Relaxed structures from a DFT study of a regular Si-Si bond near the interface of Si4O5N2 on Si(001)

They can include metastable forms and reference structures, such as a clean host or a free molecule. Learned potentials proposed many of the starting structures, and made any amorphous part.

A reaction's end (H8N22O55Si154), relaxed in r2SCAN:
239
Lattice="11.5491 0 0 0 11.5491 0 -0.5436 -0.5228 28.8671" pbc="T T T"
O 7.585 1.755 0.014
O 10.954 7.297 0.187
O 0.411 11.431 0.251
O 3.326 11.402 0.286
Si 9.247 3.905 0.54
Si 4.983 11.349 0.543
Si 10.321 11.489 0.494
O 5.158 6.102 0.576
Si 4.585 7.617 0.641
Si 2.112 3.605 0.698
Si 4.989 3.337 1.009
Si 9.508 7.516 1.017
Si 2.283 7.642 0.999
Si 1.864 11.421 1.08
Si 9.546 1.867 1.797
O 5.555 8.138 1.846
Si 5.506 5.343 2.019
Si 1.786 5.59 2.03
Si 9.593 9.648 1.962
Si 5.47 1.47 2.199
Si 9.41 5.572 2.207
Si 5.568 9.749 2.238
Si 1.822 1.861 2.267
Si 1.832 9.491 2.346
Si 7.594 1.774 3.277
Si 11.33 1.89 3.424
Si 7.427 5.642 3.411
Si 11.41 5.604 3.442
Si 7.639 9.71 3.372
Si 3.658 5.599 3.497
Si 11.368 9.509 3.516
Si 3.674 1.753 3.671
Si 3.71 9.635 3.699
Si 7.5 3.691 4.744
Si 7.509 7.659 4.687
Si 11.369 -0.06 4.799
Si 7.59 -0.023 4.822
Si 11.366 7.547 4.812
Si 3.712 7.573 4.844
Si 3.701 3.732 4.924
Si 11.387 3.738 4.864
Si 3.636 -0.079 5.074
Si 9.413 7.574 6.131
Si 5.663 -0.092 6.224
Si 9.48 -0.076 6.201
Si 1.748 3.725 6.245
Si 5.647 3.713 6.221
Si 9.423 3.741 6.167
Si 1.751 7.574 6.176
Si 5.648 7.595 6.168
Si 1.665 -0.087 6.273
Si 5.65 5.668 7.548
Si 9.424 5.669 7.539
Si 1.712 9.5 7.544
Si 9.445 9.51 7.516
Si 1.73 1.816 7.617
Si 5.63 1.8 7.593
Si 9.458 1.827 7.572
Si 1.753 5.67 7.578
Si 5.621 9.511 7.551
Si 3.685 1.782 8.924
Si 7.539 1.788 8.944
Si 3.703 5.666 8.917
Si 7.536 5.663 8.946
Si 11.359 5.666 8.925
Si 3.654 9.52 8.874
Si 7.538 9.515 8.913
Si 11.358 9.507 8.909
Si 11.368 1.809 8.961
Si -0.172 -0.136 10.312
Si 3.663 -0.143 10.284
Si 7.525 -0.134 10.32
Si -0.172 3.726 10.294
Si 3.688 3.706 10.261
Si 7.522 3.712 10.274
Si -0.173 7.612 10.28
Si 3.663 7.622 10.259
Si 7.532 7.608 10.284
Si 1.774 3.681 11.636
Si 5.6 3.708 11.63
Si 9.438 3.668 11.616
Si 9.462 7.626 11.633
Si 5.585 7.68 11.615
Si 1.766 -0.152 11.687
Si 5.567 -0.14 11.665
Si 9.457 -0.135 11.683
Si 1.75 7.58 11.659
Si 9.478 5.633 12.846
Si 5.536 5.714 12.853
Si 5.563 1.778 13.017
Si 1.757 5.606 12.967
Si 1.748 1.773 13.059
Si 9.443 1.78 13.054
Si 1.804 9.48 13.082
Si 5.615 9.542 13.115
Si 9.448 9.513 13.077
Si 7.513 5.787 14.049
Si -0.215 5.45 14.25
Si 3.694 5.685 14.316
Si -0.185 1.719 14.44
Si 7.48 1.738 14.382
Si 3.675 1.824 14.439
Si -0.153 9.432 14.4
Si 3.713 9.47 14.532
Si 7.555 9.635 14.519
Si 7.326 3.869 15.291
Si -0.13 7.374 15.529
Si 7.523 7.558 15.598
Si -0.19 -0.229 15.812
Si 3.732 -0.091 15.819
Si -0.266 3.621 15.833
Si 3.612 3.816 15.753
Si 3.731 7.483 15.882
Si 7.617 -0.005 16.057
Si 9.066 3.86 16.75
Si 5.624 4.446 16.812
Si 9.481 7.086 16.775
Si 1.678 6.881 16.93
Si 1.743 0.18 17.027
H 1.726 1.678 17.045
Si 5.776 6.8 16.957
Si 1.698 4.374 17.066
Si 5.576 -0.043 17.316
N 9.29 5.429 17.412
Si 9.67 -0.041 17.479
O 8.305 2.759 17.782
O 1.354 7.832 18.238
O 5.361 10.106 18.213
N 5.648 1.34 18.434
O 6.046 3.947 18.358
N 9.759 7.634 18.414
O 10.238 1.112 18.535
O 6.276 6.964 18.517
O 9.442 10.234 18.462
Si 6.906 2.589 18.614
O 1.97 3.709 18.551
Si 9.699 6.006 18.949
Si 1.84 -0.061 19.362
Si 9.362 8.932 19.421
O 11.13 5.445 19.467
N 3.556 -0.111 19.615
O 3.405 8.659 19.555
Si 4.42 9.93 19.553
Si 1.798 8.365 19.691
Si 4.537 1.314 19.796
Si 7.131 7.042 19.896
Si 10.864 1.313 20.038
N 1.04 1.479 19.953
Si 1.916 3.033 20.029
N 7.782 8.648 20.026
N 1.175 9.982 20.048
O 7.417 2.284 20.111
N 8.485 5.91 20.125
N 3.478 2.52 20.566
O 1.348 7.097 20.691
O 7.545 -0.333 20.844
Si 0.44 5.692 20.829
O 10.354 9.012 20.754
O 5.393 9.688 20.821
O 10.597 -0.017 20.909
O 10.147 2.491 20.898
H 6.138 6.806 20.946
O 1.322 4.286 20.977
Si 6.994 9.714 21.093
Si 7.045 1.164 21.248
Si -0.119 10.175 21.168
N 5.363 1.162 21.351
Si 9.013 5.622 21.732
N 10.747 5.839 22.048
H 2.908 0.509 22.079
Si 3.868 1.614 22.072
O 8.613 4.135 22.219
Si 9.25 2.658 22.265
O 8 1.632 22.466
O 8.102 6.665 22.562
O 7.276 9.219 22.623
O 0.512 10.316 22.66
Si 7.216 7.761 23.334
O 5.641 7.333 23.403
O 3.899 2.069 23.641
O 10.176 2.449 23.564
H 1.274 4.706 23.745
Si 10.949 6.108 23.747
O 10.781 7.691 24.107
Si 0.972 10.847 24.145
O 2.433 -0.03 24.336
N 0.853 5.41 24.337
O 3.244 8.016 24.355
H 7.077 4.279 24.489
O 9.634 5.478 24.486
O -0.013 0.486 24.598
Si 4.722 7.444 24.734
Si 3.558 1.01 24.875
Si 10.488 1.652 24.931
N 7.837 7.7 24.931
N 0.891 9.434 25.105
O 4.832 0.056 25.181
N 7.123 4.899 25.285
Si 8.387 6.047 25.36
Si 10.922 8.717 25.36
O 4.624 5.986 25.469
Si 2.207 8.451 25.543
O 9.817 9.888 25.466
O 9.21 0.923 25.608
N 5.391 8.607 25.82
N 7.292 10.525 25.926
O -0.477 2.742 25.963
Si 1.365 5.493 25.989
Si 7.074 8.809 26.02
O 3.174 1.884 26.192
O 1.833 7.025 26.236
Si 8.904 11.004 26.216
Si 5.754 5.115 26.302
Si 5.919 -0.07 26.388
O 2.484 4.392 26.408
O 6.444 1.458 26.563
O 2.956 9.371 26.631
O 10.931 7.903 26.751
N 5.146 3.666 26.978
N 0.004 5.222 27.029
N 8.893 6.18 26.977
Si 3.471 3.263 27.059
Si 4.467 9.175 27.136
Si -0.449 3.586 27.336
O 6.313 6.116 27.468
Si 10.487 6.505 27.451
O 7.498 8.434 27.548
Si 6.349 2.502 27.828
N 5.103 10.671 27.762
O 9.163 11.041 27.838
Si 7.661 6.852 27.974
O 9.722 3.526 28.148
O 0.592 2.821 28.299
O 4.415 8.02 28.254
H 7.517 0.537 28.417
H 1.221 7.348 28.509
O 7.28 3.627 28.587
H 5.19 2.104 28.752
N 3.116 3.025 28.782

A reaction's end (H8N22O55Si154), relaxed in r2SCAN:
239
Lattice="11.5491 0 0 0 11.5491 0 -0.5436 -0.5228 28.8671" pbc="T T T"
O 10.89 7.33 0.179
O 3.513 11.254 0.517
Si 2.208 3.548 0.647
Si 9.278 3.857 0.579
O 5.165 6.009 0.584
Si 10.049 11.425 0.615
Si 4.58 7.516 0.669
Si 5.124 11.226 0.71
O 0.103 11.353 0.69
Si 5.22 3.272 0.826
Si 1.828 11.345 0.865
Si 9.437 7.447 1.022
Si 2.279 7.551 1.018
O 5.59 8.036 1.838
Si 9.45 1.828 1.859
Si 5.475 5.225 2.038
Si 1.791 5.5 2.021
Si 9.443 9.548 2.023
Si 1.833 1.761 2.124
Si 5.53 1.473 2.171
Si 9.368 5.516 2.239
Si 1.799 9.463 2.246
Si 5.595 9.61 2.342
Si 7.56 1.755 3.345
Si 11.354 1.835 3.349
Si 11.402 5.548 3.425
Si 7.383 5.595 3.437
Si 3.643 5.542 3.502
Si 11.342 9.451 3.451
Si 7.602 9.598 3.505
Si 3.665 1.698 3.579
Si 3.65 9.557 3.667
Si 11.353 11.434 4.744
Si 7.484 3.664 4.786
Si 11.376 3.67 4.828
Si 3.676 7.516 4.844
Si 11.356 7.506 4.785
Si 7.488 7.568 4.769
Si 7.572 -0.068 4.858
Si 3.681 3.653 4.891
Si 3.628 11.425 5.01
Si 9.424 7.516 6.147
Si 1.734 3.667 6.221
Si 5.61 3.663 6.225
Si 9.427 3.689 6.168
Si 1.725 7.526 6.173
Si 5.602 7.543 6.194
Si 1.657 11.422 6.223
Si 5.628 11.416 6.221
Si 9.487 11.433 6.193
Si 9.432 5.615 7.548
Si 1.7 9.469 7.522
Si 9.445 9.469 7.511
Si 1.716 1.764 7.597
Si 5.607 1.754 7.597
Si 9.457 1.781 7.573
Si 1.735 5.616 7.565
Si 5.615 5.616 7.56
Si 5.599 9.473 7.554
Si 3.663 1.744 8.923
Si 7.529 1.748 8.937
Si 3.675 5.623 8.924
Si 7.524 5.62 8.936
Si 11.358 5.621 8.934
Si 3.633 9.489 8.871
Si 7.53 9.481 8.903
Si 11.357 9.477 8.903
Si 11.366 1.769 8.959
Si -0.177 -0.17 10.313
Si 3.65 -0.176 10.286
Si 7.518 -0.169 10.317
Si -0.174 3.685 10.299
Si 3.671 3.667 10.265
Si 7.515 3.673 10.269
Si -0.174 7.58 10.275
Si 3.647 7.59 10.256
Si 7.525 7.572 10.273
Si 9.432 3.637 11.614
Si 1.766 3.65 11.647
Si 5.592 3.678 11.627
Si 9.457 7.598 11.625
Si 5.577 7.653 11.606
Si 1.758 -0.178 11.693
Si 5.559 -0.167 11.662
Si 9.451 -0.163 11.681
Si 1.741 7.555 11.663
Si 9.476 5.607 12.842
Si 5.533 5.689 12.848
Si 5.559 1.752 13.018
Si 1.752 5.582 12.97
Si 1.742 1.747 13.068
Si 9.439 1.754 13.056
Si 1.799 9.457 13.088
Si 5.611 9.516 13.111
Si 9.444 9.487 13.075
Si 7.512 5.769 14.044
Si -0.219 5.434 14.254
Si 3.692 5.668 14.315
Si -0.189 1.704 14.446
Si 7.477 1.719 14.385
Si 3.672 1.806 14.443
Si -0.158 9.414 14.404
Si 3.711 9.454 14.533
Si 7.553 9.617 14.517
Si 7.327 3.854 15.291
Si -0.128 7.359 15.534
Si 7.527 7.542 15.596
Si -0.187 -0.242 15.816
Si 3.735 -0.107 15.825
Si -0.266 3.608 15.841
Si 3.61 3.803 15.754
Si 3.732 7.469 15.881
Si 7.621 -0.021 16.062
Si 9.066 3.854 16.754
Si 5.621 4.44 16.806
Si 9.485 7.078 16.782
Si 1.682 6.877 16.937
Si 1.746 0.165 17.034
Si 5.779 6.793 16.955
H 1.729 1.664 17.055
Si 1.701 4.368 17.072
Si 5.582 -0.049 17.318
N 9.285 5.422 17.422
Si 9.681 -0.046 17.485
O 8.305 2.753 17.788
O 1.368 7.842 18.241
O 5.364 10.104 18.223
N 5.653 1.336 18.441
O 6.041 3.948 18.355
N 9.775 7.627 18.424
O 10.242 1.111 18.544
O 6.283 6.966 18.516
O 9.478 10.229 18.475
Si 6.902 2.595 18.614
O 1.979 3.706 18.561
Si 9.701 5.999 18.955
Si 1.844 -0.061 19.372
Si 9.388 8.929 19.43
O 11.132 5.434 19.47
N 3.56 -0.111 19.629
O 3.415 8.661 19.577
Si 4.429 9.932 19.564
Si 1.806 8.368 19.699
Si 4.542 1.312 19.801
Si 7.137 7.053 19.893
Si 10.868 1.318 20.045
N 1.046 1.481 19.964
Si 1.924 3.032 20.038
N 7.799 8.657 20.021
O 7.404 2.319 20.12
N 8.486 5.916 20.135
N 1.187 9.984 20.077
N 3.486 2.519 20.58
O 1.358 7.094 20.692
O 7.562 -0.305 20.808
Si 0.447 5.694 20.825
O 10.368 9.021 20.778
O 5.414 9.698 20.826
O 10.605 -0.007 20.928
O 10.147 2.5 20.901
H 6.146 6.826 20.946
O 1.327 4.288 20.986
Si 7.02 9.741 21.073
Si 7.051 1.18 21.241
Si -0.107 10.19 21.194
N 5.37 1.149 21.355
Si 9.017 5.642 21.74
N 10.754 5.869 22.041
H 2.9 0.523 22.105
Si 3.884 1.609 22.081
O 8.631 4.153 22.243
Si 9.256 2.667 22.269
O 8 1.646 22.465
O 8.106 6.694 22.57
O 7.332 9.277 22.609
O 0.525 10.371 22.697
Si 7.242 7.824 23.323
O 5.651 7.445 23.374
O 10.183 2.434 23.565
O 3.961 2.048 23.653
H 1.292 4.765 23.747
Si 10.967 6.166 23.727
O 10.815 7.759 24.076
Si 1.006 10.907 24.173
H 7.088 4.388 24.334
N 0.868 5.477 24.328
O 3.242 8.116 24.341
O 2.516 -0.061 24.387
O 9.655 5.548 24.472
O 0.061 0.564 24.674
Si 4.72 7.518 24.694
Si 3.589 1.053 24.924
N 7.845 7.76 24.927
Si 10.482 1.684 24.96
N 7.113 4.963 25.165
N 0.887 9.504 25.164
Si 8.388 6.093 25.328
O 4.905 0.265 25.445
O 4.599 6.03 25.361
Si 10.905 8.757 25.352
Si 2.21 8.504 25.539
O 9.814 9.938 25.472
O 9.21 0.932 25.625
N 5.377 8.621 25.838
O 10.975 2.817 25.987
Si 1.352 5.56 25.986
Si 7.064 8.838 26.041
N 7.276 10.558 26.005
O 3.026 1.966 26.133
Si 5.733 5.148 26.16
O 1.83 7.093 26.227
Si 8.889 11.029 26.268
O 2.486 4.488 26.409
Si 5.949 -0.074 26.661
O 10.894 7.93 26.736
O 2.974 9.411 26.667
N 5.101 3.677 26.784
Si 3.407 3.296 27.024
N 0.001 5.276 27.023
N 8.871 6.167 26.953
Si 4.49 9.11 27.21
O 6.511 1.311 27.287
Si -0.393 3.632 27.367
O 6.286 6.054 27.4
Si 10.454 6.528 27.449
H 1.93 10.423 27.395
H 0.339 10.69 27.512
O 7.459 8.389 27.557
Si 6.093 2.765 27.919
N 5.166 10.531 27.902
O 1.205 10.908 27.879
O 9.202 11.016 27.863
Si 7.618 6.799 27.956
O 0.763 2.851 28.162
O 4.356 7.894 28.238
O 7.452 3.48 28.43
O 9.923 3.588 28.378
H 1.248 7.209 28.507
N 3.212 2.979 28.732

A reaction's end (H8N22O55Si154), relaxed in r2SCAN:
239
Lattice="11.5491 0 0 0 11.5491 0 -0.5436 -0.5228 28.8671" pbc="T T T"
O 7.056 1.844 0.069
O 10.954 7.262 0.188
O 0.367 11.421 0.239
O 3.286 11.388 0.236
H 6.313 3.884 0.28
Si 9.329 3.837 0.503
Si 4.938 11.366 0.515
Si 10.274 11.451 0.481
Si 2.234 3.571 0.628
O 5.133 6.098 0.675
Si 4.563 7.615 0.655
Si 9.501 7.466 1.007
Si 2.257 7.648 0.985
Si 5.115 3.489 1.077
Si 1.832 11.41 1.051
Si 9.53 1.821 1.815
O 5.514 8.173 1.858
Si 9.555 9.61 1.947
Si 1.754 5.574 1.978
Si 5.466 1.526 2.123
Si 1.824 1.863 2.216
Si 5.364 5.439 2.211
Si 9.29 5.522 2.19
Si 5.524 9.782 2.239
Si 1.803 9.494 2.336
Si 7.554 1.771 3.278
Si 11.336 1.896 3.394
Si 11.346 5.582 3.381
Si 7.604 9.719 3.368
Si 7.36 5.674 3.467
Si 11.336 9.508 3.501
Si 3.676 1.797 3.63
Si 3.518 5.692 3.577
Si 3.669 9.676 3.702
Si 7.478 7.689 4.714
Si 11.347 -0.054 4.779
Si 7.569 -0.015 4.824
Si 7.467 3.697 4.752
Si 11.355 3.744 4.841
Si 11.325 7.536 4.781
Si 3.655 3.761 4.918
Si 3.638 7.645 4.896
Si 3.611 -0.024 5.053
Si 9.391 7.591 6.133
Si 5.633 -0.076 6.217
Si 9.463 -0.061 6.194
Si 1.71 3.736 6.24
Si 5.606 3.726 6.218
Si 9.397 3.746 6.16
Si 1.681 7.606 6.197
Si 5.605 7.618 6.18
Si 1.641 -0.063 6.259
Si 5.62 5.682 7.547
Si 9.4 5.679 7.533
Si 9.429 9.527 7.516
Si 1.696 1.832 7.616
Si 5.6 1.814 7.59
Si 9.437 1.839 7.572
Si 1.718 5.684 7.575
Si 1.667 9.533 7.551
Si 5.59 9.533 7.555
Si 3.656 1.793 8.921
Si 7.514 1.803 8.94
Si 3.672 5.677 8.914
Si 7.511 5.675 8.94
Si 11.331 5.679 8.927
Si 3.62 9.536 8.872
Si 7.516 9.533 8.908
Si 11.328 9.535 8.924
Si 11.342 1.823 8.967
Si 3.638 -0.13 10.284
Si 7.504 -0.118 10.319
Si 11.352 -0.115 10.327
Si -0.194 3.741 10.298
Si 3.665 3.718 10.258
Si 7.502 3.725 10.272
Si -0.193 7.627 10.28
Si 3.64 7.635 10.255
Si 7.513 7.622 10.277
Si 1.755 3.692 11.638
Si 5.579 3.72 11.628
Si 9.417 3.68 11.619
Si 9.441 7.638 11.631
Si 5.565 7.692 11.608
Si 1.748 -0.138 11.693
Si 5.546 -0.128 11.662
Si 9.432 -0.119 11.69
Si 1.731 7.591 11.659
Si 9.462 5.646 12.847
Si 5.521 5.727 12.85
Si 5.548 1.789 13.017
Si 1.744 5.617 12.968
Si 1.734 1.786 13.063
Si 9.426 1.794 13.06
Si 1.791 9.491 13.084
Si 9.431 9.523 13.077
Si 5.6 9.552 13.111
Si 7.497 5.798 14.049
Si -0.228 5.462 14.249
Si 3.683 5.696 14.318
Si -0.197 1.727 14.442
Si 7.464 1.749 14.384
Si 3.663 1.833 14.443
Si -0.167 9.441 14.399
Si 3.701 9.477 14.533
Si 7.541 9.643 14.517
Si 7.315 3.88 15.293
Si -0.137 7.385 15.529
Si 7.512 7.567 15.601
Si -0.196 -0.222 15.814
Si 3.726 -0.085 15.822
Si -0.272 3.631 15.832
Si 3.606 3.827 15.755
Si 3.724 7.492 15.888
Si 7.612 0.001 16.054
Si 9.063 3.87 16.744
Si 5.618 4.451 16.821
Si 9.475 7.097 16.774
Si 1.669 6.895 16.934
Si 1.738 0.175 17.034
Si 5.772 6.804 16.965
H 1.718 1.674 17.058
Si 1.693 4.384 17.066
Si 5.577 -0.041 17.312
N 9.292 5.438 17.407
Si 9.668 -0.035 17.481
O 8.307 2.767 17.776
O 1.347 7.85 18.241
O 5.369 10.108 18.212
N 5.653 1.342 18.43
O 6.047 3.948 18.364
N 9.764 7.64 18.414
O 10.24 1.121 18.532
O 1.971 3.707 18.545
O 6.285 6.961 18.523
O 9.439 10.241 18.469
Si 6.911 2.59 18.612
Si 9.713 6.01 18.942
Si 1.846 -0.063 19.371
Si 9.367 8.936 19.424
O 11.148 5.451 19.454
O 3.41 8.663 19.549
N 3.564 -0.11 19.614
Si 4.429 9.931 19.552
Si 1.804 8.372 19.696
Si 4.546 1.315 19.792
Si 7.146 7.032 19.899
Si 10.871 1.318 20.034
N 1.048 1.479 19.954
Si 1.926 3.031 20.023
N 7.79 8.641 20.033
O 7.433 2.271 20.103
N 8.505 5.9 20.122
N 1.187 9.986 20.079
N 3.488 2.52 20.562
O 1.367 7.095 20.689
Si 0.46 5.692 20.817
O 10.359 9.016 20.758
O 5.398 9.684 20.822
O 7.553 -0.343 20.859
O 10.593 -0.014 20.896
O 10.165 2.494 20.905
O 1.341 4.288 20.97
H 6.158 6.787 20.951
Si 6.999 9.703 21.101
Si 7.057 1.159 21.248
Si -0.123 10.185 21.182
N 5.375 1.163 21.346
Si 9.043 5.609 21.725
N 10.775 5.832 22.04
H 2.917 0.508 22.071
Si 3.879 1.612 22.066
O 8.64 4.128 22.228
Si 9.272 2.647 22.275
O 8.013 1.631 22.464
O 8.133 6.653 22.554
O 7.278 9.198 22.629
O 0.468 10.354 22.69
Si 7.236 7.733 23.328
O 5.663 7.293 23.394
O 3.909 2.06 23.636
O 10.197 2.42 23.574
H 1.391 4.772 23.694
Si 10.992 6.088 23.738
O 10.813 7.668 24.112
Si 0.965 10.858 24.173
O 2.444 -0.047 24.317
N 0.9 5.392 24.326
O 3.266 7.985 24.337
H 7.11 4.276 24.418
O 9.684 5.446 24.471
O 0.027 0.513 24.696
Si 4.739 7.402 24.72
Si 3.567 0.989 24.86
N 7.864 7.654 24.921
Si 10.46 1.64 24.963
N 0.91 9.423 25.107
O 4.844 0.038 25.16
N 7.162 4.866 25.236
Si 8.432 6.006 25.34
Si 10.945 8.692 25.367
O 4.661 5.935 25.45
Si 2.236 8.444 25.527
O 9.836 9.858 25.481
O 9.175 0.863 25.556
N 5.405 8.549 25.816
N 7.294 10.451 25.896
Si 1.429 5.485 25.973
Si 7.088 8.746 26.007
O 10.893 2.748 26.051
O 3.179 1.851 26.182
O 1.882 7.019 26.23
Si 8.89 10.964 26.207
Si 5.801 5.06 26.257
Si 5.936 -0.13 26.354
O 2.562 4.388 26.384
O 6.553 1.358 26.539
O 2.991 9.36 26.612
O 10.953 7.876 26.757
N 5.199 3.572 26.888
Si 3.506 3.221 27.044
N 0.077 5.22 27.016
N 8.932 6.12 26.962
Si 4.491 9.128 27.135
Si -0.324 3.588 27.381
O 6.348 5.99 27.485
Si 10.522 6.47 27.451
O 7.498 8.358 27.534
Si 6.402 2.502 27.706
N 5.121 10.632 27.752
O 9.114 11.034 27.831
Si 7.685 6.781 27.958
O 0.876 2.784 28.101
O 7.723 3.369 28.098
O 4.431 7.961 28.238
H 1.207 7.389 28.497
H 6.954 0.524 28.621
O 10.142 3.649 28.56
N 3.279 3.016 28.776

A reaction's end (H8N22O55Si154), relaxed in r2SCAN:
239
Lattice="11.5491 0 0 0 11.5491 0 -0.5436 -0.5228 28.8671" pbc="T T T"
O 10.922 7.296 0.157
O 3.31 11.312 0.328
O 0.434 11.352 0.294
Si 10.334 11.411 0.5
Si 9.31 3.837 0.583
O 5.148 6.029 0.587
Si 4.574 7.544 0.642
Si 4.955 11.258 0.616
O 7.738 11.305 0.566
Si 2.193 3.56 0.66
Si 5.188 3.289 0.84
Si 9.49 7.46 1.016
Si 2.278 7.593 1.018
Si 1.862 11.35 1.13
Si 9.613 1.788 1.828
O 5.577 8.082 1.809
Si 5.475 5.248 2.037
Si 1.798 5.53 2.026
Si 9.62 9.581 1.993
Si 5.49 1.458 2.141
Si 1.855 1.828 2.241
Si 9.382 5.52 2.232
Si 5.561 9.668 2.282
Si 1.843 9.423 2.392
Si 7.605 1.724 3.258
Si 11.383 1.864 3.431
Si 7.395 5.608 3.423
Si 11.41 5.558 3.434
Si 7.647 9.643 3.388
Si 3.655 5.566 3.509
Si 11.38 9.44 3.547
Si 3.711 1.732 3.639
Si 3.719 9.565 3.74
Si 7.507 3.647 4.734
Si 7.512 7.613 4.713
Si 7.597 -0.068 4.812
Si 11.373 7.486 4.834
Si 11.382 11.447 4.795
Si 3.71 3.693 4.922
Si 11.393 3.707 4.872
Si 3.713 7.516 4.881
Si 3.656 11.448 5.053
Si 9.418 7.529 6.147
Si 9.487 -0.106 6.194
Si 1.76 3.689 6.247
Si 5.657 3.675 6.22
Si 9.423 3.702 6.167
Si 1.754 7.529 6.201
Si 5.654 7.555 6.192
Si 5.674 11.428 6.22
Si 1.685 -0.113 6.262
Si 9.429 5.628 7.549
Si 1.72 9.475 7.542
Si 9.453 9.48 7.514
Si 1.736 1.783 7.618
Si 5.636 1.767 7.594
Si 9.463 1.793 7.573
Si 1.76 5.628 7.593
Si 5.659 5.627 7.56
Si 5.627 9.484 7.554
Si 3.691 1.756 8.926
Si 7.545 1.762 8.947
Si 3.712 5.633 8.927
Si 11.364 5.633 8.933
Si 3.659 9.498 8.876
Si 7.546 9.492 8.913
Si 11.366 9.487 8.908
Si 11.374 1.782 8.961
Si 7.543 5.631 8.957
Si -0.168 -0.159 10.315
Si 3.667 -0.166 10.288
Si 7.53 -0.157 10.323
Si -0.167 3.697 10.3
Si 3.694 3.678 10.268
Si 7.529 3.683 10.282
Si -0.167 7.589 10.277
Si 3.669 7.599 10.26
Si 7.538 7.586 10.284
Si 9.443 3.647 11.622
Si 1.778 3.66 11.641
Si 5.606 3.687 11.636
Si 9.469 7.61 11.633
Si 5.59 7.664 11.615
Si 1.77 -0.168 11.69
Si 5.571 -0.157 11.666
Si 9.462 -0.152 11.686
Si 1.754 7.563 11.658
Si 9.483 5.617 12.845
Si 5.541 5.699 12.853
Si 5.567 1.76 13.022
Si 1.759 5.59 12.966
Si 1.75 1.758 13.064
Si 9.447 1.763 13.06
Si 1.808 9.466 13.083
Si 5.619 9.527 13.115
Si 9.452 9.498 13.079
Si 7.519 5.778 14.048
Si -0.212 5.442 14.252
Si 3.697 5.676 14.313
Si -0.182 1.711 14.445
Si 7.483 1.728 14.387
Si 3.677 1.815 14.442
Si -0.149 9.423 14.402
Si 3.716 9.463 14.531
Si 7.559 9.629 14.519
Si 7.327 3.862 15.291
Si -0.127 7.367 15.53
Si 7.527 7.553 15.595
Si -0.185 -0.235 15.814
Si 3.736 -0.098 15.822
Si -0.266 3.617 15.838
Si 3.611 3.811 15.752
Si 3.732 7.478 15.877
Si 7.62 -0.012 16.062
Si 9.064 3.862 16.753
Si 5.621 4.448 16.806
Si 9.483 7.089 16.778
Si 1.681 6.882 16.93
Si 1.746 0.178 17.028
H 1.731 1.677 17.043
Si 5.776 6.801 16.951
Si 1.698 4.376 17.064
Si 5.579 -0.042 17.319
N 9.28 5.433 17.414
Si 9.676 -0.039 17.478
O 8.302 2.765 17.789
O 1.362 7.843 18.234
O 5.358 10.111 18.221
N 5.649 1.344 18.438
O 6.038 3.955 18.355
N 9.763 7.637 18.42
O 10.237 1.123 18.53
O 6.272 6.979 18.512
O 9.462 10.239 18.469
Si 6.899 2.601 18.615
O 1.971 3.715 18.552
Si 9.691 6.009 18.95
Si 1.837 -0.053 19.363
Si 9.375 8.939 19.427
O 11.122 5.442 19.46
N 3.553 -0.103 19.622
O 3.404 8.667 19.571
Si 4.418 9.938 19.56
Si 1.794 8.374 19.692
Si 4.534 1.321 19.797
Si 7.125 7.062 19.89
Si 10.858 1.327 20.034
N 1.036 1.489 19.954
Si 1.912 3.04 20.028
N 7.788 8.665 20.023
O 7.4 2.318 20.119
N 8.472 5.923 20.125
N 1.173 9.992 20.053
N 3.475 2.528 20.566
O 1.341 7.102 20.685
O 7.545 -0.304 20.819
Si 0.432 5.699 20.819
O 10.359 9.028 20.769
O 5.399 9.702 20.825
O 10.587 -0.002 20.905
O 10.137 2.507 20.892
H 6.133 6.832 20.941
O 1.315 4.294 20.976
Si 7.004 9.742 21.079
Si 7.039 1.185 21.246
Si -0.116 10.2 21.177
N 5.358 1.166 21.355
Si 8.998 5.643 21.731
N 10.733 5.857 22.029
H 2.892 0.529 22.089
Si 3.863 1.625 22.07
O 8.605 4.155 22.228
Si 9.245 2.676 22.262
O 7.995 1.649 22.465
O 8.093 6.694 22.568
O 7.303 9.269 22.615
O 0.531 10.392 22.662
Si 7.217 7.813 23.324
O 5.631 7.414 23.366
O 3.906 2.084 23.636
O 10.178 2.462 23.557
H 1.233 4.702 23.725
Si 10.945 6.146 23.717
O 10.788 7.733 24.058
Si 0.995 10.9 24.155
N 0.845 5.438 24.3
O 3.211 8.076 24.316
O 2.505 -0.058 24.368
H 7.071 4.376 24.353
O 9.633 5.532 24.471
O 0.046 0.564 24.63
Si 4.692 7.507 24.68
Si 3.563 1.064 24.898
Si 10.476 1.68 24.936
N 7.814 7.751 24.933
N 0.858 9.482 25.097
N 7.102 4.953 25.182
Si 8.373 6.09 25.329
Si 10.887 8.755 25.319
O 4.928 0.313 25.357
O 4.594 6.031 25.385
O 9.764 9.913 25.379
Si 2.168 8.49 25.512
O 9.186 0.928 25.571
N 5.352 8.634 25.805
O 10.984 2.785 25.987
Si 1.335 5.537 25.953
Si 7.032 8.838 26.036
N 7.267 10.56 26.048
O 3.031 1.951 26.14
Si 5.727 5.149 26.179
O 1.785 7.069 26.19
Si 8.913 11.019 26.223
O 2.47 4.467 26.392
Si 5.892 -0.074 26.61
O 2.912 9.369 26.63
O 10.865 7.926 26.705
N 5.095 3.671 26.799
Si 3.396 3.289 27.021
N -0.008 5.259 26.998
N 8.858 6.181 26.953
Si 4.404 9.109 27.147
O 6.465 1.275 27.334
Si -0.403 3.622 27.354
O 6.29 6.042 27.427
Si 10.456 6.522 27.42
O 7.41 8.404 27.576
N 5.023 10.562 27.818
O 9.332 11.008 27.79
Si 6.068 2.757 27.943
Si 7.619 6.806 27.969
O 0.718 2.841 28.204
O 4.357 7.899 28.202
O 9.884 3.62 28.328
O 7.439 3.415 28.485
H 1.213 7.317 28.529
N 3.187 2.99 28.734
H 7.129 10.032 28.815
H 7.112 0.011 28.864
